Relaxed point defects in CoNi3Si4 (Pm)

Each is one defect in a periodic cell, named by the atoms that it adds and removes. Nearby atoms may have rearranged, and its site needn't be the most stable one. Unless it was free, the lattice is the bulk crystal's, which may come from another functional.

Ti in place of one Co atom (Co7Ni24Si32Ti), relaxed in r2SCAN:
64
Lattice="-5.1056 6.5166 -5.6537 -5.1056 -6.5166 -5.6537 -5.1371 -6.5166 5.6553" pbc="T T T"
Ni -10.16 -1.623 -7.754
Si -8.587 -3.209 -7.177
Si -8.569 0.002 -7.11
Si -11.763 -4.886 -6.3
Si -6.814 -4.695 -6.347
Si -6.616 -1.616 -6.242
Si -6.616 1.62 -6.241
Co -10.228 -3.272 -5.657
Co -10.203 -6.514 -5.647
Co -5.101 -3.366 -5.636
Co -5.102 3.371 -5.636
Ni -12.765 -6.515 -5.034
Ni -7.665 -6.514 -5.037
Ni -12.79 -3.298 -4.975
Ni -7.69 -3.177 -4.956
Ni -7.663 0.002 -4.956
Ni -7.69 3.182 -4.956
Si -9.263 -4.884 -4.375
Si -4.181 -1.674 -4.404
Si -9.327 -1.634 -4.36
Si -4.181 1.678 -4.404
Si -4.149 -4.916 -4.273
Si -4.149 4.921 -4.273
Si -11.067 -6.514 -3.5
Si -11.094 -3.299 -3.512
Si -5.965 -3.276 -3.479
Si -5.943 0.002 -3.501
Si -5.965 3.28 -3.479
Si -6 -6.514 -3.423
Ni -7.574 -1.661 -2.865
Ni -7.573 1.664 -2.865
Ni -7.607 -8.16 -2.794
Ni -12.699 -8.096 -2.792
Ni -12.699 -4.933 -2.792
Ni -7.607 -4.868 -2.794
Ni -10.142 -8.149 -2.151
Ni -10.142 -4.88 -2.151
Ni -10.178 -1.69 -2.195
Ni -5.017 -1.626 -2.18
Ni -5.018 1.63 -2.18
Ni -5.055 -4.889 -2.1
Si -8.45 0.002 -1.645
Si -8.573 -9.803 -1.49
Si -8.561 -6.514 -1.496
Si -3.481 -3.303 -1.523
Si -8.573 -3.225 -1.489
Si -3.441 0.002 -1.534
Si -1.709 -1.816 -0.693
Si -6.689 -8.153 -0.57
Si -6.69 -4.875 -0.57
Si -6.656 -1.627 -0.646
Co -10.213 -6.515 0.008
Co -5.13 -6.514 0.041
Co -5.122 -3.242 -0.004
Ni -7.69 -6.515 0.692
Ni -7.684 -3.214 0.679
Si -4.22 -4.879 1.295
Si -4.158 -1.628 1.277
Si -5.988 -3.213 2.142
Si -5.993 -6.514 2.207
Ni -7.632 -8.167 2.802
Ni -7.633 -4.862 2.802
Ni -5.073 -4.823 3.459
Ti -5.264 -6.514 5.477

Ti in place of one Ni atom (Co8Ni23Si32Ti), relaxed in r2SCAN:
64
Lattice="-5.1056 6.5166 -5.6537 -5.1056 -6.5166 -5.6537 -5.1371 -6.5166 5.6553" pbc="T T T"
Ni -10.148 -1.587 -7.808
Si -8.559 -3.216 -7.192
Si -8.578 0.048 -7.074
Si -6.67 -4.887 -6.27
Si -6.695 -1.61 -6.269
Si -11.779 -4.887 -6.241
Si -6.655 1.629 -6.203
Co -10.214 -3.235 -5.676
Co -5.106 -0.043 -5.629
Co -5.106 3.301 -5.629
Ni -12.782 -6.57 -5.021
Ni -7.69 -6.512 -5.002
Ni -7.69 -3.262 -5.002
Ni -7.663 -0.002 -4.91
Ni -7.663 3.261 -4.91
Si -4.274 -4.887 -4.511
Si -9.318 -4.887 -4.404
Si -9.276 -1.584 -4.392
Si -4.199 1.629 -4.38
Si -4.17 -1.649 -4.341
Si -4.17 4.907 -4.341
Si -10.981 -6.674 -3.548
Si -5.998 -6.519 -3.521
Si -5.998 -3.256 -3.521
Si -10.981 -3.101 -3.548
Si -5.962 -0.013 -3.45
Si -5.962 3.271 -3.45
Ti -12.602 -4.887 -2.961
Ni -7.604 -8.133 -2.83
Ni -12.729 -8.04 -2.801
Ni -7.63 -4.887 -2.821
Ni -7.604 -1.642 -2.83
Ni -7.591 1.629 -2.793
Ni -10.154 -8.217 -2.15
Ni -10.165 -4.887 -2.204
Ni -5.082 -4.887 -2.217
Ni -5.042 -1.672 -2.154
Ni -10.154 -1.558 -2.15
Ni -5.033 1.629 -2.151
Si -8.556 -9.771 -1.504
Si -8.612 -6.533 -1.516
Si -8.612 -3.242 -1.516
Si -8.556 -0.004 -1.504
Si -3.453 -0.043 -1.538
Si -3.473 -3.306 -1.42
Si -6.683 -8.104 -0.637
Si -6.715 -4.887 -0.634
Si -6.683 -1.671 -0.637
Si -1.589 -1.648 -0.615
Co -10.266 -9.713 -0.03
Co -5.143 -6.464 0.028
Co -5.143 -3.311 0.028
Co -10.266 -0.062 -0.03
Co -5.109 -0.024 -0.022
Ni -7.676 -9.722 0.633
Ni -7.705 -6.512 0.671
Ni -7.705 -3.263 0.671
Si -4.181 -4.887 1.335
Si -4.17 -1.674 1.262
Si -6.037 -6.5 2.182
Si -6.037 -3.275 2.182
Ni -7.649 -4.887 2.835
Ni -7.624 -8.251 2.853
Ni -5.067 -4.887 3.511

Ti in place of one Si atom (Co8Ni24Si31Ti), relaxed in r2SCAN:
64
Lattice="-5.1056 6.5166 -5.6537 -5.1056 -6.5166 -5.6537 -5.1371 -6.5166 5.6553" pbc="T T T"
Ni -10.144 -1.635 -7.808
Si -8.576 -3.297 -7.161
Si -8.549 -0.034 -7.169
Si -11.808 -4.885 -6.335
Si -6.619 -4.885 -6.256
Si -6.683 -1.664 -6.332
Ti -6.656 1.631 -5.939
Co -10.216 -0.016 -5.653
Co -10.238 -6.438 -5.646
Co -10.237 -3.333 -5.646
Ni -12.782 -6.484 -4.996
Ni -7.665 -6.528 -4.986
Ni -12.782 -3.286 -4.996
Ni -7.665 -3.242 -4.986
Ni -7.737 -0.229 -4.946
Si -4.208 1.631 -4.476
Si -4.18 -4.885 -4.395
Si -9.368 -1.704 -4.355
Si -9.27 -4.885 -4.331
Si -4.131 -1.648 -4.331
Si -4.131 4.911 -4.332
Si -5.961 -6.515 -3.495
Si -5.961 -3.256 -3.495
Si -5.996 -0.038 -3.519
Si -5.996 3.301 -3.519
Si -11.13 -6.479 -3.448
Si -11.13 -3.291 -3.449
Ni -7.577 1.631 -2.909
Ni -12.711 -8.199 -2.834
Ni -7.614 -8.088 -2.803
Ni -12.738 -4.885 -2.782
Ni -7.581 -4.885 -2.824
Ni -7.614 -1.683 -2.803
Ni -10.156 -8.146 -2.181
Ni -5.018 -4.885 -2.174
Ni -10.155 -1.625 -2.181
Ni -5.038 -1.619 -2.154
Ni -5.057 1.631 -2.223
Ni -10.175 -4.885 -2.103
Si -8.56 -9.766 -1.539
Si -8.566 -6.49 -1.495
Si -8.566 -3.28 -1.495
Si -3.444 -3.22 -1.515
Si -8.56 -0.004 -1.539
Si -3.471 0.043 -1.508
Si -1.577 -1.59 -0.678
Si -6.67 -8.149 -0.602
Si -6.643 -4.885 -0.612
Si -6.67 -1.621 -0.602
Co -10.217 -9.719 -0.008
Co -10.23 -6.657 -0.019
Co -5.111 -3.238 0.001
Co -10.23 -3.114 -0.019
Co -10.217 -0.051 -0.008
Ni -7.676 -6.501 0.668
Ni -7.676 -3.269 0.668
Ni -2.631 -3.025 0.708
Si -4.152 -4.885 1.239
Si -4.262 -1.55 1.299
Si -5.976 -6.494 2.148
Si -5.976 -3.277 2.148
Ni -7.605 -8.088 2.82
Ni -7.643 -4.886 2.806
Ni -5.036 -4.885 3.479

Ga in place of one Co atom (Co7GaNi24Si32), relaxed in r2SCAN:
64
Lattice="-5.1056 6.5166 -5.6537 -5.1056 -6.5166 -5.6537 -5.1371 -6.5166 5.6553" pbc="T T T"
Ni -10.15 -1.625 -7.799
Si -8.599 -3.232 -7.185
Si -8.549 0 -7.137
Si -11.779 -4.886 -6.261
Si -6.787 -4.748 -6.347
Si -6.642 -1.62 -6.253
Si -6.642 1.62 -6.253
Co -10.228 -3.258 -5.649
Co -5.107 -3.293 -5.647
Co -5.107 3.293 -5.647
Ni -12.815 -6.517 -5.002
Ni -7.62 -6.517 -5.027
Ni -12.778 -3.249 -4.977
Ni -7.685 -3.223 -4.972
Ni -7.671 0 -4.97
Ni -7.685 3.223 -4.972
Si -9.29 -4.891 -4.388
Si -9.311 -1.622 -4.379
Si -4.186 -1.634 -4.381
Si -4.186 1.634 -4.381
Si -4.116 -4.791 -4.264
Si -4.116 4.791 -4.264
Si -11.084 -6.517 -3.512
Si -11.082 -3.255 -3.485
Si -5.975 -3.257 -3.484
Si -5.985 0 -3.492
Si -5.975 3.257 -3.484
Si -6.091 -6.517 -3.33
Ni -7.627 -8.196 -2.827
Ni -12.687 -8.126 -2.8
Ni -12.687 -4.907 -2.8
Ni -7.627 -4.837 -2.827
Ni -7.607 -1.696 -2.848
Ni -7.607 1.696 -2.848
Ni -10.158 -8.137 -2.164
Ni -10.158 -4.896 -2.164
Ni -5.045 -1.612 -2.165
Ni -5.045 1.612 -2.165
Ni -5.045 -4.892 -2.145
Ni -10.173 -1.585 -2.149
Si -8.415 0 -1.648
Si -8.6 -9.784 -1.488
Si -8.573 -6.517 -1.528
Si -3.493 -3.285 -1.531
Si -8.6 -3.249 -1.488
Si -3.446 0 -1.524
Si -1.681 -1.769 -0.694
Si -6.689 -8.144 -0.614
Si -6.689 -4.889 -0.614
Si -6.674 -1.631 -0.608
Co -10.231 -6.517 0.001
Co -5.126 -6.517 -0.005
Co -5.123 -3.258 0.004
Co -5.106 0 0.001
Ni -7.7 -6.517 0.657
Ni -7.673 -3.268 0.677
Si -4.206 -4.895 1.274
Si -4.184 -1.625 1.266
Si -6.017 -6.517 2.136
Si -5.976 -3.261 2.169
Ni -7.625 -8.155 2.805
Ni -7.625 -4.878 2.805
Ni -5.067 -4.931 3.505
Ga -5.158 -6.517 5.573

Ga in place of one Ni atom (Co8GaNi23Si32), relaxed in r2SCAN:
64
Lattice="-5.1056 6.5166 -5.6537 -5.1056 -6.5166 -5.6537 -5.1371 -6.5166 5.6553" pbc="T T T"
Ni -10.166 -1.646 -7.802
Si -8.558 -3.272 -7.162
Si -8.604 -0.11 -7.087
Si -11.76 -4.885 -6.29
Si -6.616 -4.885 -6.252
Si -6.702 -1.63 -6.283
Si -6.51 1.632 -6.085
Co -10.223 -3.231 -5.661
Ni -12.782 -6.48 -4.967
Ni -7.669 -6.491 -4.981
Ni -12.783 -3.291 -4.968
Ni -7.669 -3.279 -4.982
Ni -7.67 0.018 -4.967
Ni -7.671 3.245 -4.966
Si -4.312 -4.885 -4.533
Si -9.314 -4.885 -4.392
Si -9.26 -1.603 -4.38
Si -4.198 1.631 -4.424
Si -4.137 -1.628 -4.317
Si -4.137 4.891 -4.317
Si -11.013 -6.619 -3.534
Si -5.979 -6.526 -3.48
Si -11.014 -3.151 -3.534
Si -5.98 -3.244 -3.48
Si -5.977 -0.001 -3.486
Si -5.977 3.262 -3.486
Ga -12.73 -4.886 -2.871
Ni -12.708 -8.162 -2.821
Ni -7.607 -8.142 -2.82
Ni -7.62 -4.885 -2.83
Ni -7.607 -1.629 -2.82
Ni -7.607 1.631 -2.825
Ni -10.156 -8.175 -2.162
Ni -10.227 -4.885 -2.192
Ni -5.003 -4.885 -2.196
Ni -10.156 -1.595 -2.162
Ni -5.036 1.631 -2.183
Ni -5.06 -1.609 -2.147
Si -8.568 -9.775 -1.509
Si -8.59 -6.51 -1.522
Si -8.59 -3.26 -1.522
Si -8.567 0.004 -1.508
Si -3.453 0.018 -1.508
Si -3.498 -3.145 -1.433
Si -6.673 -4.886 -0.651
Si -6.706 -8.14 -0.608
Si -6.705 -1.63 -0.608
Si -1.596 -1.624 -0.629
Co -10.237 -9.663 -0.006
Co -10.229 -6.621 0
Co -5.145 -6.52 0.012
Co -5.145 -3.251 0.013
Co -10.229 -3.15 0.001
Co -10.237 -0.107 -0.006
Co -5.117 -0.021 -0.007
Ni -7.69 -6.484 0.662
Ni -7.69 -3.287 0.662
Si -4.203 -4.886 1.284
Si -4.155 -1.651 1.273
Si -6.001 -6.496 2.166
Si -6.001 -3.276 2.167
Ni -7.603 -8.125 2.834
Ni -7.635 -4.885 2.823
Ni -5.054 -4.886 3.498

Ga in place of one Si atom (Co8GaNi24Si31), relaxed in r2SCAN:
64
Lattice="-5.1056 6.5166 -5.6537 -5.1056 -6.5166 -5.6537 -5.1371 -6.5166 5.6553" pbc="T T T"
Co -10.204 0 -11.294
Ni -10.185 -1.683 -7.838
Si -8.565 -3.245 -7.155
Ga -8.57 0 -7.221
Si -11.782 -4.881 -6.26
Si -6.662 -4.889 -6.264
Si -6.662 -1.632 -6.28
Si -6.662 1.632 -6.28
Co -10.225 -6.517 -5.65
Co -10.224 -3.239 -5.649
Co -5.105 0 -5.65
Ni -12.791 -6.517 -4.979
Ni -7.669 -6.517 -4.982
Ni -7.678 -3.254 -4.986
Ni -7.649 0 -4.955
Si -9.304 -4.886 -4.377
Si -4.172 -4.878 -4.36
Si -9.287 -1.606 -4.37
Si -4.18 -1.63 -4.368
Si -4.18 1.63 -4.368
Si -4.172 4.878 -4.36
Si -11.118 -6.517 -3.48
Si -5.973 -6.517 -3.473
Si -11.08 -3.232 -3.504
Si -5.991 -3.244 -3.506
Si -5.973 0 -3.479
Si -5.991 3.244 -3.506
Ni -12.687 -8.237 -2.869
Ni -12.687 -4.796 -2.869
Ni -7.621 -8.146 -2.828
Ni -7.621 -4.887 -2.828
Ni -7.609 -1.628 -2.813
Ni -7.609 1.628 -2.813
Ni -10.162 -8.152 -2.171
Ni -10.162 -4.881 -2.171
Ni -5.08 -4.834 -2.184
Ni -10.164 -1.617 -2.157
Ni -5.045 -1.637 -2.159
Ni -5.045 1.637 -2.159
Si -8.581 -9.776 -1.506
Si -8.593 -6.517 -1.515
Si -8.581 -3.257 -1.506
Si -3.459 -3.271 -1.501
Si -8.576 0 -1.496
Si -3.46 0 -1.509
Si -6.688 -8.135 -0.625
Si -6.688 -4.898 -0.625
Si -6.676 -1.636 -0.606
Si -1.556 -1.628 -0.61
Co -10.242 -9.774 -0.001
Co -5.16 -6.517 0.039
Co -10.242 -3.259 -0.001
Co -5.118 -3.277 0.004
Ni -7.685 -9.756 0.659
Ni -7.704 -6.517 0.669
Ni -7.685 -3.277 0.659
Ni -2.572 -3.262 0.668
Si -4.182 -4.911 1.283
Si -4.198 -1.631 1.276
Si -6.012 -6.517 2.168
Si -5.975 -3.285 2.15
Ni -7.627 -8.159 2.839
Ni -7.627 -4.875 2.839
Ni -5.059 -4.9 3.497

P in place of one Co atom (Co7Ni24PSi32), relaxed in r2SCAN:
64
Lattice="-5.1056 6.5166 -5.6537 -5.1056 -6.5166 -5.6537 -5.1371 -6.5166 5.6553" pbc="T T T"
P -10.186 0.003 -10.93
Ni -10.149 -1.741 -7.766
Si -8.55 -3.298 -7.181
Si -8.606 0.002 -7.168
Si -11.832 -4.962 -6.318
Si -6.613 -4.765 -6.333
Si -6.681 -1.593 -6.287
Si -6.679 1.597 -6.286
Co -10.224 -3.389 -5.69
Co -5.103 3.159 -5.65
Co -5.103 -3.153 -5.65
Ni -12.865 -6.514 -5.006
Ni -7.489 -6.514 -4.996
Ni -12.795 -3.316 -5.008
Ni -7.665 -3.25 -4.997
Ni -7.714 0.002 -4.996
Ni -7.665 3.254 -4.997
Si -9.336 -1.69 -4.456
Si -9.237 -4.94 -4.377
Si -4.209 -4.703 -4.258
Si -4.134 -1.583 -4.347
Si -4.135 1.586 -4.349
Si -4.209 4.708 -4.259
Si -11.093 -3.356 -3.559
Si -11.103 -6.515 -3.537
Si -6.003 -3.16 -3.476
Si -6.016 0.002 -3.518
Si -6.002 3.164 -3.477
Si -6.062 -6.514 -3.1
Ni -7.588 -8.191 -2.815
Ni -12.734 -8.109 -2.822
Ni -12.734 -4.92 -2.822
Ni -7.589 -4.838 -2.815
Ni -7.662 -1.611 -2.849
Ni -7.661 1.616 -2.849
Ni -10.165 -1.769 -2.273
Ni -10.152 -8.106 -2.176
Ni -10.152 -4.924 -2.176
Ni -5.029 -1.55 -2.162
Ni -5.028 1.554 -2.163
Ni -5.044 -4.772 -2.113
Si -8.782 0.003 -1.591
Si -8.589 -9.771 -1.505
Si -8.54 -6.515 -1.506
Si -8.589 -3.257 -1.505
Si -3.445 -3.214 -1.527
Si -3.369 0.002 -1.475
Si -1.508 -1.746 -0.679
Si -6.727 -1.551 -0.664
Si -6.656 -8.197 -0.566
Si -6.656 -4.832 -0.566
Co -10.222 -6.517 -0.01
Co -5.133 -6.515 -0.012
Co -5.118 -3.123 -0.036
Co -5.09 0.001 -0.019
Ni -7.691 -3.197 0.646
Ni -7.64 -6.515 0.673
Si -4.231 -4.822 1.198
Si -4.131 -1.573 1.277
Si -5.988 -3.157 2.093
Si -5.921 -6.514 2.178
Ni -7.566 -8.122 2.818
Ni -7.567 -4.907 2.818
Ni -5.06 -4.742 3.381

P in place of one Ni atom (Co8Ni23PSi32), relaxed in r2SCAN:
64
Lattice="-5.1056 6.5166 -5.6537 -5.1056 -6.5166 -5.6537 -5.1371 -6.5166 5.6553" pbc="T T T"
P -7.636 1.631 -8.149
Ni -10.137 -1.577 -7.823
Si -8.587 -3.302 -7.152
Si -8.523 -0.144 -7.066
Si -11.845 -4.885 -6.268
Si -6.607 -4.885 -6.28
Si -6.675 -1.688 -6.272
Si -6.549 1.631 -5.948
Co -10.258 -6.487 -5.661
Co -10.258 -3.283 -5.661
Co -5.114 -0.081 -5.642
Co -5.114 3.343 -5.642
Ni -12.787 -6.624 -5.083
Ni -7.678 -6.456 -4.985
Ni -7.678 -3.315 -4.985
Ni -7.664 -0.074 -4.93
Si -4.073 -4.885 -4.477
Si -9.308 -1.641 -4.402
Si -4.213 1.631 -4.392
Si -9.36 -4.885 -4.341
Si -4.14 -1.628 -4.338
Si -4.14 4.89 -4.339
Si -11.128 -6.607 -3.547
Si -5.945 -6.468 -3.525
Si -5.945 -3.302 -3.525
Si -11.128 -3.164 -3.547
Si -5.98 -0.046 -3.452
Si -5.98 3.309 -3.452
Ni -7.611 -8.044 -2.858
Ni -7.611 -1.727 -2.858
Ni -12.712 -8.233 -2.817
Ni -7.626 -4.885 -2.845
Ni -7.586 1.631 -2.824
Ni -10.172 -8.145 -2.178
Ni -10.315 -4.885 -2.172
Ni -4.984 -4.885 -2.202
Ni -5.032 -1.677 -2.169
Ni -10.172 -1.626 -2.178
Ni -5.081 1.631 -2.17
Si -8.552 -9.716 -1.572
Si -8.552 -0.054 -1.572
Si -8.623 -6.473 -1.521
Si -8.622 -3.297 -1.521
Si -3.482 0.047 -1.498
Si -3.418 -3.11 -1.412
Si -6.674 -8.058 -0.664
Si -6.684 -4.885 -0.679
Si -6.674 -1.712 -0.664
Si -1.569 -1.566 -0.619
Co -10.201 -9.722 -0.015
Co -5.107 -6.456 0.004
Co -5.107 -3.314 0.004
Co -10.2 -0.048 -0.015
Ni -7.681 -9.663 0.571
Ni -7.692 -6.468 0.658
Ni -7.692 -3.303 0.659
Ni -2.558 -3.18 0.723
Si -4.143 -4.885 1.301
Si -4.203 -1.613 1.251
Si -5.98 -6.482 2.156
Si -5.98 -3.289 2.156
Ni -7.606 -8.055 2.837
Ni -7.636 -4.885 2.816
Ni -5.012 -4.885 3.494

P in place of one Si atom (Co8Ni24PSi31), relaxed in r2SCAN:
64
Lattice="-5.1056 6.5166 -5.6537 -5.1056 -6.5166 -5.6537 -5.1371 -6.5166 5.6553" pbc="T T T"
Ni -10.149 -1.627 -7.825
Si -8.564 -3.25 -7.161
Si -8.55 -0.021 -7.151
Si -11.776 -4.885 -6.285
Si -6.704 -4.885 -6.3
Si -6.691 1.631 -6.283
Si -6.62 -1.647 -6.246
Co -10.224 -6.503 -5.647
Co -10.224 -3.268 -5.647
Ni -12.799 -6.5 -4.978
Ni -7.665 -6.512 -4.979
Ni -7.665 -3.258 -4.979
Ni -7.666 -0.013 -4.988
Si -9.3 -4.885 -4.354
Si -9.297 -1.626 -4.378
Si -4.185 -1.619 -4.402
Si -4.158 1.631 -4.353
Si -4.185 4.882 -4.402
P -4.154 -4.885 -4.324
Si -11.102 -6.527 -3.481
Si -5.997 -6.528 -3.472
Si -11.101 -3.244 -3.481
Si -5.997 -3.243 -3.473
Si -5.975 0.004 -3.496
Si -5.975 3.259 -3.496
Ni -12.731 -8.152 -2.827
Ni -7.614 -8.155 -2.82
Ni -12.755 -4.885 -2.831
Ni -7.599 -4.885 -2.828
Ni -7.614 -1.616 -2.82
Ni -7.601 1.631 -2.833
Ni -10.162 -8.161 -2.155
Ni -10.173 -4.885 -2.167
Ni -5.03 -4.885 -2.188
Ni -10.162 -1.61 -2.155
Ni -5.044 -1.627 -2.171
Ni -5.036 1.631 -2.164
Si -8.576 -9.786 -1.513
Si -8.582 -6.513 -1.515
Si -8.581 -3.258 -1.515
Si -3.445 -3.233 -1.498
Si -8.576 0.015 -1.513
Si -3.458 -0.004 -1.507
Si -6.674 -8.152 -0.61
Si -6.675 -4.885 -0.63
Si -6.674 -1.619 -0.61
Si -1.515 -1.607 -0.592
Co -10.209 -12.93 0.037
Co -10.209 -9.874 0.037
Co -10.239 -6.466 -0.003
Co -5.115 -6.508 -0.004
Co -10.238 -3.305 -0.003
Co -5.115 -3.263 -0.004
Ni -7.693 -9.787 0.676
Ni -7.683 -6.516 0.661
Ni -7.683 -3.255 0.661
Ni -2.56 -3.241 0.666
Si -4.182 -4.885 1.28
Si -4.191 -1.628 1.276
Si -5.995 -6.514 2.155
Si -5.995 -3.257 2.155
Ni -7.626 -8.136 2.827
Ni -7.618 -4.885 2.83
Ni -5.059 -4.885 3.483

Rh in place of one Co atom (Co7Ni24RhSi32), relaxed in r2SCAN:
64
Lattice="-5.1056 6.5166 -5.6537 -5.1056 -6.5166 -5.6537 -5.1371 -6.5166 5.6553" pbc="T T T"
Ni -10.152 -1.633 -7.8
Si -8.573 -3.256 -7.164
Si -8.561 0 -7.16
Si -11.779 -4.886 -6.275
Si -6.715 -4.853 -6.312
Si -6.654 -1.632 -6.259
Si -6.654 1.632 -6.259
Co -10.223 -6.517 -5.651
Co -10.227 -3.261 -5.656
Co -5.106 -3.277 -5.651
Co -10.224 0 -5.656
Co -5.106 3.277 -5.651
Ni -12.76 -6.517 -4.983
Ni -7.697 -6.517 -4.983
Ni -12.789 -3.26 -4.983
Ni -7.677 -3.257 -4.984
Ni -7.67 0 -4.985
Si -9.299 -4.886 -4.371
Si -9.299 -1.63 -4.378
Si -4.184 -1.633 -4.383
Si -4.184 1.633 -4.383
Si -4.146 -4.845 -4.314
Si -4.146 4.845 -4.314
Si -11.093 -6.517 -3.485
Si -11.097 -3.262 -3.5
Si -5.98 -3.268 -3.494
Si -5.982 0 -3.496
Si -5.98 3.268 -3.494
Si -6.028 -6.517 -3.42
Ni -7.62 -8.163 -2.813
Ni -12.711 -8.149 -2.803
Ni -12.711 -4.885 -2.803
Ni -7.62 -4.87 -2.813
Ni -7.6 -1.658 -2.839
Ni -7.6 1.658 -2.839
Ni -10.165 -8.15 -2.162
Ni -10.165 -4.883 -2.162
Ni -10.169 -1.647 -2.193
Ni -5.048 -1.631 -2.175
Ni -5.048 1.631 -2.175
Ni -5.047 -4.884 -2.146
Si -8.515 0 -1.579
Si -8.585 -9.782 -1.5
Si -8.585 -6.517 -1.511
Si -8.585 -3.251 -1.5
Si -3.467 -3.261 -1.511
Si -3.468 0 -1.52
Si -1.609 -1.664 -0.658
Si -6.683 -8.146 -0.607
Si -6.683 -4.887 -0.607
Si -6.674 -1.631 -0.621
Co -10.24 -6.517 0
Co -5.122 -3.256 -0.002
Rh -10.231 0 -0.013
Ni -7.692 -6.517 0.667
Ni -7.684 -3.257 0.671
Ni -2.572 -3.26 0.67
Si -4.194 -4.887 1.276
Si -4.193 -1.63 1.283
Si -5.998 -6.517 2.157
Si -5.992 -3.255 2.154
Ni -7.635 -8.15 2.817
Ni -7.635 -4.884 2.817
Ni -5.064 -4.87 3.461

Rh in place of one Ni atom (Co8Ni23RhSi32), relaxed in r2SCAN:
64
Lattice="-5.1056 6.5166 -5.6537 -5.1056 -6.5166 -5.6537 -5.1371 -6.5166 5.6553" pbc="T T T"
Ni -10.152 -1.627 -7.817
Si -8.563 -3.258 -7.17
Si -8.578 -0.031 -7.129
Si -11.787 -4.887 -6.267
Si -6.657 -4.887 -6.271
Si -6.67 -1.623 -6.275
Si -6.642 1.629 -6.232
Co -10.22 -3.256 -5.661
Co -10.227 -0.005 -5.639
Co -5.104 -0.013 -5.642
Co -5.104 3.271 -5.642
Ni -12.79 -6.548 -5.019
Ni -7.672 -6.517 -4.994
Ni -7.672 -3.258 -4.994
Ni -7.672 -0.006 -4.966
Si -9.289 -4.887 -4.38
Si -4.212 -4.887 -4.42
Si -9.296 -1.632 -4.368
Si -4.176 -1.632 -4.363
Si -4.178 1.629 -4.372
Si -4.176 4.89 -4.363
Si -11.077 -6.528 -3.514
Si -5.987 -6.52 -3.499
Si -5.987 -3.255 -3.499
Si -11.077 -3.247 -3.514
Si -5.98 -0.003 -3.483
Si -5.98 3.261 -3.483
Ni -12.728 -8.145 -2.823
Ni -7.608 -8.14 -2.83
Rh -12.74 -4.887 -2.826
Ni -7.609 -4.887 -2.824
Ni -7.608 -1.635 -2.83
Ni -7.611 1.629 -2.822
Ni -10.167 -8.144 -2.165
Ni -10.133 -4.887 -2.157
Ni -5.082 -4.887 -2.167
Ni -10.167 -1.631 -2.165
Ni -5.046 -1.632 -2.163
Ni -5.047 1.629 -2.165
Si -8.581 -9.769 -1.515
Si -8.582 -6.52 -1.504
Si -8.582 -3.255 -1.504
Si -3.473 -3.228 -1.476
Si -8.581 -0.006 -1.515
Si -3.458 0 -1.516
Si -6.683 -8.132 -0.628
Si -6.681 -4.887 -0.608
Si -6.683 -1.643 -0.628
Si -1.565 -1.636 -0.622
Co -10.247 -9.753 -0.009
Co -5.122 -3.253 0.015
Co -10.247 -0.022 -0.009
Co -5.114 -0.002 -0.007
Ni -7.685 -9.744 0.635
Ni -7.689 -6.514 0.672
Ni -7.689 -3.261 0.672
Ni -2.567 -3.252 0.687
Si -4.191 -4.887 1.283
Si -4.19 -1.626 1.286
Si -5.999 -6.516 2.167
Si -5.999 -3.259 2.167
Ni -7.622 -8.147 2.831
Ni -7.625 -4.887 2.831
Ni -5.06 -4.887 3.489

Rh in place of one Si atom (Co8Ni24RhSi31, net moment 1.6 μB), relaxed in r2SCAN:
64
Lattice="-5.1056 6.5166 -5.6537 -5.1056 -6.5166 -5.6537 -5.1371 -6.5166 5.6553" pbc="T T T"
Co -10.205 0 -11.272
Ni -10.204 -1.753 -7.844
Rh -8.371 0 -7.358
Si -8.566 -3.231 -7.144
Si -6.749 -1.53 -6.347
Si -6.749 1.53 -6.347
Si -11.793 -4.866 -6.221
Si -6.654 -4.883 -6.235
Co -5.134 -3.193 -5.663
Co -10.225 0 -5.681
Co -5.134 3.193 -5.663
Co -10.237 -6.517 -5.64
Co -10.222 -3.212 -5.637
Co -5.103 0 -5.627
Ni -7.654 -6.517 -4.96
Ni -7.685 -3.225 -4.998
Ni -7.685 3.225 -4.998
Ni -12.815 -6.517 -4.945
Ni -7.639 0 -4.874
Si -9.31 -4.886 -4.378
Si -4.186 -4.836 -4.365
Si -9.272 -1.586 -4.357
Si -4.186 4.836 -4.365
Si -4.185 -1.611 -4.346
Si -4.185 1.611 -4.346
Si -11.04 -3.18 -3.518
Si -6.014 -3.221 -3.519
Si -6.014 3.221 -3.519
Si -11.157 -6.517 -3.445
Si -5.906 -6.517 -3.421
Si -5.959 0 -3.435
Ni -12.637 -8.402 -2.972
Ni -12.637 -4.631 -2.972
Ni -7.626 -8.136 -2.839
Ni -7.626 -4.898 -2.839
Ni -7.611 -1.619 -2.781
Ni -7.611 1.619 -2.781
Ni -10.167 -8.16 -2.176
Ni -10.167 -4.873 -2.176
Ni -5.098 -4.764 -2.191
Ni -5.05 -1.659 -2.131
Ni -10.164 -1.595 -2.14
Ni -5.05 1.659 -2.131
Si -8.59 -9.761 -1.506
Si -8.618 -6.517 -1.526
Si -8.59 -3.272 -1.506
Si -3.46 -3.286 -1.49
Si -8.575 0 -1.457
Si -3.462 0 -1.485
Si -6.698 -8.109 -0.658
Si -6.698 -4.924 -0.658
Si -6.687 -1.65 -0.567
Si -1.549 -1.633 -0.581
Co -5.116 -3.305 0.016
Ni -7.684 -9.687 0.635
Ni -7.684 -3.346 0.635
Ni -7.7 -6.517 0.667
Si -4.166 -4.931 1.297
Si -4.205 -1.63 1.276
Si -5.935 -3.337 2.135
Si -6.017 -6.517 2.158
Ni -7.627 -8.168 2.855
Ni -7.627 -4.865 2.855
Ni -5.059 -4.921 3.514
